Relaxed structures: P63/mmc MoTe2(0001) on F-43m BeS(111)A

4 cells of MoTe2(0001) on 4 of BeS(111)A, with [2-1-10] along [10-1]; the film is strained by −3.0% and −3.0% in the plane and +2.5% along its normal. The learned potential PET-MAD placed the film on the substrate, for up to three pairs of terminations. DFT then relaxed up to 6 Å on each side of the interface, with the rest of the substrate held and the rest of the film rigid, and the same atoms of each slab alone.

The interface (32 Be, 16 Mo, 32 S and 32 Te atoms), relaxed in r2SCAN+rVV10:
112
Lattice="6.8798 0 0 3.4399 5.9581 0 0 0 64" pbc="T T F"
Be 1.72 2.975 7.629
S 1.721 1.044 8.096
S 5.16 0.992 8.067
S 3.393 3.945 8.089
S 6.924 3.944 8.089
Be 5.157 4.962 8.778
Be 3.545 1.925 8.894
Be 6.775 1.925 8.894
Be 8.598 5.085 8.892
S 5.161 4.962 10.887
S 3.441 1.986 10.974
S 6.879 1.985 10.974
S 8.601 4.966 10.973
Be 3.444 0.003 11.648
Be 6.877 0.002 11.649
Be 5.16 2.973 11.649
Be 1.72 2.979 11.656
S 0 0 13.744
S 3.44 0 13.744
S 1.72 2.979 13.744
S 5.16 2.979 13.744
Be 1.72 0.993 14.446
Be 5.16 0.993 14.446
Be 3.44 3.972 14.446
Be 6.88 3.972 14.446
S 1.72 0.993 16.553
S 5.16 0.993 16.553
S 3.44 3.972 16.553
S 6.88 3.972 16.553
Be 3.44 1.986 17.255
Be 6.88 1.986 17.255
Be 5.16 4.965 17.255
Be 8.6 4.965 17.255
S 3.44 1.986 19.361
S 6.88 1.986 19.361
S 5.16 4.965 19.361
S 8.6 4.965 19.361
Be 0 0 20.064
Be 3.44 0 20.064
Be 1.72 2.979 20.064
Be 5.16 2.979 20.064
S 0 0 22.17
S 3.44 0 22.17
S 1.72 2.979 22.17
S 5.16 2.979 22.17
Be 1.72 0.993 22.872
Be 5.16 0.993 22.872
Be 3.44 3.972 22.872
Be 6.88 3.972 22.872
S 1.718 0.993 24.971
S 5.164 0.994 24.971
S 3.441 3.978 24.971
S 6.881 3.975 24.968
Be 3.441 1.989 25.614
Be 6.881 1.987 25.698
Be 5.159 4.969 25.698
Be 8.603 4.969 25.698
S 6.882 1.919 27.803
S 3.442 1.99 27.772
S 5.101 5.004 27.803
S 8.663 5.004 27.802
Be 5.25 3.034 28.027
Be 8.514 3.034 28.027
Be 6.882 5.861 28.027
Te 6.881 0.005 31.017
Te 3.441 0.008 31.057
Te 1.724 2.982 31.056
Te 5.158 2.982 31.057
Mo 1.708 0.99 32.874
Mo 5.175 0.99 32.874
Mo 3.441 3.993 32.874
Mo 6.882 3.977 32.87
Te 3.441 0.005 34.703
Te 6.881 0.005 34.723
Te 5.161 2.984 34.703
Te 8.601 2.984 34.704
Te 1.719 0.999 38.234
Te 5.158 0.999 38.234
Te 3.438 3.978 38.234
Te 6.878 3.978 38.234
Mo 3.439 0.006 40.068
Mo 6.879 0.006 40.068
Mo 5.159 2.985 40.068
Mo 8.599 2.985 40.068
Te 1.719 0.998 41.904
Te 5.159 0.998 41.904
Te 3.439 3.977 41.904
Te 6.879 3.977 41.904
Te 3.436 0.004 45.543
Te 6.876 0.004 45.543
Te 5.156 2.983 45.543
Te 8.596 2.983 45.543
Mo 1.716 0.997 47.378
Mo 5.156 0.997 47.378
Mo 3.437 3.976 47.378
Mo 6.876 3.976 47.378
Te 3.437 0.003 49.214
Te 6.876 0.003 49.214
Te 5.157 2.982 49.214
Te 8.596 2.982 49.214
Te 1.711 0.999 52.742
Te 5.151 0.999 52.742
Te 3.431 3.978 52.742
Te 6.871 3.978 52.742
Mo 3.43 0.005 54.576
Mo 6.87 0.005 54.576
Mo 5.15 2.984 54.576
Mo 8.59 2.984 54.576
Te 1.713 0.998 56.405
Te 5.153 0.998 56.405
Te 3.433 3.977 56.405
Te 6.873 3.977 56.405

The strained slab of P63/mmc MoTe2(0001) alone (16 Mo and 32 Te atoms), relaxed in r2SCAN+rVV10:
48
Lattice="6.8798 0 0 3.4399 5.9581 0 0 0 38.4" pbc="T T F"
Te 0.004 0.006 6.517
Te 3.444 0.006 6.518
Te 1.724 2.985 6.518
Te 5.164 2.985 6.518
Mo 1.721 0.999 8.347
Mo 5.162 0.999 8.347
Mo 3.442 3.979 8.347
Mo 6.881 3.978 8.347
Te 3.442 0.005 10.181
Te 6.881 0.005 10.182
Te 5.162 2.984 10.182
Te 8.602 2.984 10.182
Te 1.73 1.003 13.712
Te 5.17 1.003 13.712
Te 3.45 3.982 13.712
Te 6.89 3.982 13.712
Mo 0.011 0.009 15.546
Mo 3.451 0.009 15.546
Mo 1.731 2.989 15.546
Mo 5.17 2.989 15.546
Te 1.731 1.002 17.382
Te 5.171 1.002 17.382
Te 3.451 3.981 17.382
Te 6.891 3.981 17.382
Te 0.008 0.008 21.021
Te 3.448 0.008 21.021
Te 1.728 2.987 21.021
Te 5.168 2.987 21.021
Mo 1.728 1.001 22.857
Mo 5.168 1.001 22.857
Mo 3.448 3.98 22.857
Mo 6.888 3.98 22.857
Te 0.009 0.007 24.692
Te 3.448 0.007 24.692
Te 1.729 2.986 24.692
Te 5.168 2.986 24.692
Te 1.723 1.003 28.22
Te 5.163 1.003 28.22
Te 3.443 3.982 28.22
Te 6.883 3.982 28.22
Mo 3.442 0.009 30.055
Mo 6.882 0.009 30.055
Mo 5.162 2.988 30.055
Mo 8.602 2.988 30.055
Te 1.725 1.002 31.883
Te 5.165 1.002 31.883
Te 3.445 3.981 31.883
Te 6.885 3.981 31.883

The interface (32 Be, 16 Mo, 32 S and 32 Te atoms), relaxed in r2SCAN+rVV10:
112
Lattice="6.8798 0 0 3.4399 5.9581 0 0 0 64" pbc="T T F"
S 1.736 1 6.941
S 5.148 0.998 6.939
S 3.438 3.955 6.939
Be 3.443 1.986 7.72
Be 6.881 1.561 7.782
Be 4.793 5.174 7.78
Be 8.964 5.174 7.784
S 3.44 1.985 9.828
S 6.879 2.005 9.802
S 5.176 4.955 9.801
S 8.582 4.955 9.805
Be 3.438 0.021 10.512
Be 1.738 2.967 10.512
Be 5.141 2.969 10.511
Be 3.44 5.957 10.519
S 0 0 12.609
S 3.44 0 12.609
S 1.72 2.979 12.609
S 5.16 2.979 12.609
Be 1.72 0.993 13.311
Be 5.16 0.993 13.311
Be 3.44 3.972 13.311
Be 6.88 3.972 13.311
S 1.72 0.993 15.418
S 5.16 0.993 15.418
S 3.44 3.972 15.418
S 6.88 3.972 15.418
Be 3.44 1.986 16.12
Be 6.88 1.986 16.12
Be 5.16 4.965 16.12
Be 8.6 4.965 16.12
S 3.44 1.986 18.226
S 6.88 1.986 18.226
S 5.16 4.965 18.226
S 8.6 4.965 18.226
Be 0 0 18.928
Be 3.44 0 18.928
Be 1.72 2.979 18.928
Be 5.16 2.979 18.928
S 0 0 21.035
S 3.44 0 21.035
S 1.72 2.979 21.035
S 5.16 2.979 21.035
Be 1.72 0.993 21.737
Be 5.16 0.993 21.737
Be 3.44 3.972 21.737
Be 6.88 3.972 21.737
S 1.716 0.994 23.807
S 5.156 0.954 23.849
S 3.403 3.992 23.849
S 6.91 3.993 23.849
Be 3.445 1.992 24.458
Be 6.866 1.992 24.457
Be 5.156 4.955 24.458
Be 8.596 4.966 24.773
S 3.451 1.997 26.53
S 6.854 1.998 26.528
S 5.153 4.945 26.53
Be 5.153 2.98 26.791
S 8.592 4.965 27.113
Be 0.227 0.137 27.485
Be 3.196 0.137 27.487
Be 1.712 2.708 27.486
S 1.709 0.994 28.826
Te 5.058 2.974 31.759
Te 8.498 3 31.79
Te 6.804 5.938 31.792
Te 10.199 5.942 31.787
Mo 3.34 1.98 33.601
Mo 6.777 1.981 33.601
Mo 5.059 4.959 33.601
Mo 8.502 4.96 33.641
Te 6.789 0.001 35.449
Te 5.058 2.974 35.435
Te 8.499 2.963 35.448
Te 6.771 5.957 35.448
Te 3.334 1.982 38.972
Te 6.774 1.982 38.972
Te 5.054 4.962 38.972
Te 8.494 4.962 38.972
Mo 5.054 2.975 40.807
Mo 8.494 2.975 40.807
Mo 6.774 5.955 40.807
Mo 10.214 5.955 40.807
Te 3.335 1.983 42.642
Te 6.775 1.983 42.642
Te 5.055 4.962 42.642
Te 8.495 4.962 42.642
Te 5.052 2.977 46.282
Te 8.492 2.977 46.282
Te 6.772 5.956 46.282
Te 10.212 5.956 46.282
Mo 3.332 1.984 48.117
Mo 6.772 1.984 48.117
Mo 5.052 4.963 48.117
Mo 8.492 4.963 48.117
Te 5.052 2.978 49.953
Te 8.492 2.978 49.953
Te 6.772 5.957 49.953
Te 10.212 5.957 49.953
Te 3.327 1.982 53.48
Te 6.767 1.982 53.48
Te 5.047 4.961 53.48
Te 8.486 4.961 53.48
Mo 5.046 2.976 55.315
Mo 8.486 2.976 55.315
Mo 6.766 5.955 55.315
Mo 10.206 5.955 55.315
Te 3.329 1.983 57.143
Te 6.769 1.983 57.143
Te 5.049 4.962 57.143
Te 8.489 4.962 57.143
